Relaxed structures from a DFT study of Be on Si's site in SiO2 (P3221)

They can include metastable forms, forms that only their symmetry keeps from distorting, and reference structures, such as a clean host or a free molecule. Many lattices were held, and may come from another functional. Learned potentials proposed many of the starting structures, and made any amorphous part.

A supercell with the defect (1 Be, 48 O and 23 Si atoms, charge -2), relaxed in r2SCAN:
72
Lattice="0 -8.5203 -5.416 0 8.5203 -5.416 9.8384 0 -5.416" pbc="T T T"
O 8.207 0.62 -13.808
O 6.304 -1.143 -13.282
O 8.753 3.088 -13.26
Si 7.249 0.017 -12.677
Si 9.699 -4.269 -12.624
Si 9.678 4.227 -12.628
O 8.774 -3.107 -12.002
O 6.309 1.13 -11.985
O 8.75 5.378 -11.98
O 3.225 -0.588 -11.459
O 8.172 -0.618 -11.496
O 5.724 3.64 -11.488
Si 3.759 -1.998 -10.873
Si 8.653 6.535 -10.852
Si 8.669 -1.998 -10.834
Si 6.242 2.26 -10.837
O 7.761 -6.004 -10.285
O 5.202 -1.749 -10.2
O 2.796 2.496 -10.208
O 7.7 2.499 -10.192
O 2.747 -2.502 -9.706
O 7.664 -2.489 -9.679
O 5.235 1.77 -9.678
O 7.674 6.016 -9.673
O 0.366 1.783 -9.59
Si 8.647 -6.491 -9.106
Si 1.299 -2.254 -9.045
Si 6.207 -2.243 -9.029
Si 3.791 2.033 -9.01
Si 8.691 1.974 -9.019
Si 6.217 6.239 -9.011
O 0.8 -3.626 -8.366
O 5.682 -3.609 -8.363
O 3.26 0.637 -8.389
O 8.182 0.592 -8.391
O 5.711 4.863 -8.37
O 3.814 -5.419 -7.856
O 1.387 -1.121 -7.895
O 6.287 -1.12 -7.885
O 8.791 3.124 -7.892
O 3.821 3.167 -7.879
Si 4.76 -4.286 -7.233
Si 2.33 0.011 -7.233
Si 7.15 0.094 -7.198
Si 4.812 4.241 -7.135
O 3.809 5.465 -6.664
O 1.348 -7.374 -6.558
O 3.813 -3.16 -6.554
O 1.395 1.136 -6.565
O 6.243 1.223 -6.639
O 3.242 -0.651 -6.079
O 8.132 -0.627 -6.09
O 0.808 -4.871 -6.046
O 0.799 3.634 -6.048
O 5.647 3.71 -5.939
Si 1.31 -6.26 -5.382
Si 3.76 -2.021 -5.412
Si 1.344 2.256 -5.396
Be 6.246 2.297 -5.41
O 0.286 -1.758 -4.757
O 5.211 -1.794 -4.764
O 2.787 2.494 -4.757
O 0.279 6.759 -4.779
O 2.738 -2.492 -4.252
O 0.312 1.741 -4.26
O 5.316 1.724 -4.193
Si 1.29 -2.255 -3.59
Si 3.884 1.977 -3.646
O 0.773 -3.64 -2.952
O 3.215 0.63 -2.977
O 1.363 -1.135 -2.429
Si 2.304 0.029 -1.808

A supercell with the defect (1 Be, 48 O and 23 Si atoms, charge -2), relaxed in HSE06:
72
Lattice="0 -8.5203 -5.416 0 8.5203 -5.416 9.8384 0 -5.416" pbc="T T T"
O 8.209 0.633 -13.798
O 6.311 -1.134 -13.291
O 8.763 3.096 -13.268
Si 7.256 0.016 -12.676
Si 9.707 -4.269 -12.624
Si 9.685 4.227 -12.628
O 8.784 -3.117 -11.991
O 6.318 1.119 -11.972
O 8.758 5.366 -11.966
O 3.232 -0.598 -11.469
O 8.177 -0.631 -11.508
O 5.73 3.626 -11.5
Si 3.754 -2.004 -10.872
Si 8.65 6.528 -10.851
Si 8.665 -2.004 -10.834
Si 6.239 2.253 -10.836
O 7.745 -6 -10.27
O 5.187 -1.75 -10.187
O 2.782 2.496 -10.198
O 7.687 2.499 -10.18
O 2.732 -2.501 -9.718
O 7.649 -2.491 -9.692
O 5.22 1.773 -9.689
O 7.657 6.019 -9.685
O 0.351 1.782 -9.603
Si 8.642 -6.485 -9.105
Si 1.296 -2.248 -9.044
Si 6.203 -2.237 -9.029
Si 3.786 2.04 -9.011
Si 8.689 1.981 -9.02
Si 6.211 6.246 -9.01
O 0.806 -3.614 -8.354
O 5.684 -3.595 -8.352
O 3.265 0.65 -8.38
O 8.192 0.603 -8.383
O 5.714 4.876 -8.36
O 3.823 -5.411 -7.866
O 1.396 -1.111 -7.906
O 6.3 -1.11 -7.897
O 8.801 3.133 -7.903
O 3.827 3.179 -7.892
Si 4.766 -4.287 -7.233
Si 2.339 0.01 -7.234
Si 7.163 0.092 -7.199
Si 4.817 4.241 -7.136
O 3.816 5.457 -6.655
O 1.407 1.125 -6.554
O 6.26 1.213 -6.629
O 1.359 -7.384 -6.549
O 3.82 -3.174 -6.54
O 0.81 -4.885 -6.055
O 3.249 -0.666 -6.093
O 8.143 -0.641 -6.104
O 0.808 3.623 -6.061
O 5.649 3.694 -5.951
Si 1.306 -6.266 -5.383
Si 3.755 -2.028 -5.412
Si 1.342 2.251 -5.397
Be 6.242 2.29 -5.411
O 5.194 -1.793 -4.751
O 0.265 6.757 -4.765
O 0.27 -1.756 -4.743
O 2.775 2.494 -4.746
O 2.722 -2.49 -4.264
O 0.299 1.745 -4.274
O 5.303 1.723 -4.206
Si 1.284 -2.248 -3.589
Si 3.881 1.982 -3.648
O 3.221 0.641 -2.968
O 0.774 -3.626 -2.942
O 1.373 -1.126 -2.438
Si 2.313 0.029 -1.808

A supercell with the defect (1 Be, 48 O and 23 Si atoms, charge -2), relaxed in PBEsol:
72
Lattice="0 -8.5203 -5.416 0 8.5203 -5.416 9.8384 0 -5.416" pbc="T T T"
O 8.203 0.6 -13.83
O 6.285 -1.157 -13.265
O 8.736 3.073 -13.247
Si 7.239 0.018 -12.681
Si 9.69 -4.268 -12.622
Si 9.668 4.225 -12.628
O 8.755 -3.093 -12.019
O 6.29 1.145 -12.004
O 8.731 5.391 -11.999
O 8.168 -0.594 -11.482
O 5.723 3.664 -11.471
O 3.222 -0.567 -11.445
Si 3.764 -1.99 -10.874
Si 8.656 6.542 -10.852
Si 8.671 -1.988 -10.834
Si 6.247 2.268 -10.837
O 7.773 -5.992 -10.307
O 5.22 -1.729 -10.212
O 2.813 2.504 -10.219
O 7.721 2.509 -10.209
O 2.766 -2.512 -9.693
O 7.681 -2.492 -9.66
O 5.254 1.763 -9.661
O 7.695 6.004 -9.655
O 0.38 1.774 -9.578
Si 8.647 -6.496 -9.114
Si 1.303 -2.261 -9.047
Si 6.208 -2.244 -9.025
Si 3.796 2.027 -9.006
Si 8.694 1.966 -9.018
Si 6.222 6.226 -9.008
O 0.796 -3.647 -8.383
O 5.677 -3.627 -8.382
O 3.261 0.615 -8.404
O 8.175 0.57 -8.406
O 5.713 4.836 -8.381
O 1.372 -1.135 -7.877
O 6.268 -1.131 -7.86
O 8.774 3.11 -7.873
O 3.804 3.155 -7.859
O 3.801 -5.437 -7.84
Si 4.751 -4.288 -7.234
Si 2.324 0.01 -7.231
Si 7.139 0.1 -7.194
Si 4.809 4.238 -7.127
O 3.801 5.479 -6.682
O 1.336 -7.356 -6.579
O 3.792 -3.15 -6.572
O 1.379 1.148 -6.581
O 6.228 1.247 -6.65
O 3.241 -0.631 -6.059
O 8.128 -0.604 -6.071
O 0.808 -4.847 -6.029
O 0.793 3.653 -6.03
O 5.644 3.725 -5.911
Si 1.314 -6.252 -5.382
Si 3.763 -2.018 -5.412
Si 1.348 2.262 -5.394
Be 6.25 2.306 -5.41
O 5.231 -1.792 -4.781
O 0.304 -1.747 -4.774
O 2.807 2.505 -4.772
O 0.298 6.769 -4.798
O 2.756 -2.504 -4.234
O 0.33 1.729 -4.242
O 5.341 1.716 -4.185
Si 3.895 1.969 -3.65
Si 1.292 -2.261 -3.59
O 0.769 -3.66 -2.968
O 3.216 0.608 -3.001
O 1.346 -1.145 -2.414
Si 2.299 0.031 -1.812

A supercell with the defect (1 Be, 48 O and 23 Si atoms, charge -2), relaxed in RPBE:
72
Lattice="0 -8.5203 -5.416 0 8.5203 -5.416 9.8384 0 -5.416" pbc="T T T"
O 8.199 0.583 -13.84
O 6.272 -1.169 -13.254
O 8.719 3.067 -13.235
Si 7.23 0.017 -12.679
Si 9.681 -4.268 -12.624
Si 9.66 4.229 -12.631
O 8.743 -3.081 -12.032
O 6.271 1.152 -12.014
O 8.719 5.406 -12.014
O 8.166 -0.576 -11.467
O 5.716 3.68 -11.458
O 3.224 -0.551 -11.431
Si 3.773 -1.983 -10.87
Si 8.664 6.551 -10.851
Si 8.678 -1.98 -10.834
Si 6.244 2.273 -10.836
O 7.787 -5.983 -10.314
O 5.24 -1.719 -10.22
O 2.823 2.516 -10.229
O 7.729 2.515 -10.219
O 2.787 -2.52 -9.676
O 7.704 -2.5 -9.646
O 0.391 1.765 -9.568
O 5.263 1.753 -9.649
O 7.714 5.996 -9.643
Si 8.648 -6.501 -9.113
Si 1.311 -2.27 -9.045
Si 6.218 -2.253 -9.023
Si 3.794 2.022 -9.004
Si 8.692 1.961 -9.016
Si 6.227 6.22 -9.012
O 0.795 -3.669 -8.4
O 5.683 -3.65 -8.397
O 3.253 0.598 -8.416
O 8.171 0.555 -8.415
O 5.708 4.819 -8.402
O 1.358 -1.15 -7.859
O 8.75 3.104 -7.859
O 3.786 -5.443 -7.832
O 6.258 -1.15 -7.84
O 3.787 3.145 -7.843
Si 4.744 -4.286 -7.237
Si 2.312 0.01 -7.228
Si 7.132 0.098 -7.19
Si 4.804 4.24 -7.13
O 6.211 1.247 -6.66
O 3.792 5.488 -6.689
O 1.322 -7.35 -6.589
O 3.782 -3.132 -6.592
O 1.357 1.156 -6.592
O 8.132 -0.583 -6.051
O 0.805 -4.831 -6.02
O 3.24 -0.607 -6.043
O 0.79 3.672 -6.021
O 5.652 3.745 -5.911
Si 1.315 -6.246 -5.382
Si 3.771 -2.007 -5.415
Si 1.346 2.27 -5.394
Be 6.253 2.312 -5.412
O 5.251 -1.781 -4.798
O 0.325 -1.737 -4.79
O 2.817 2.512 -4.787
O 0.319 6.776 -4.809
O 2.777 -2.511 -4.224
O 0.341 1.727 -4.228
O 5.348 1.709 -4.176
Si 3.895 1.963 -3.65
Si 1.3 -2.267 -3.592
O 0.769 -3.676 -2.984
O 3.214 0.59 -3.011
O 1.334 -1.156 -2.401
Si 2.293 0.029 -1.811
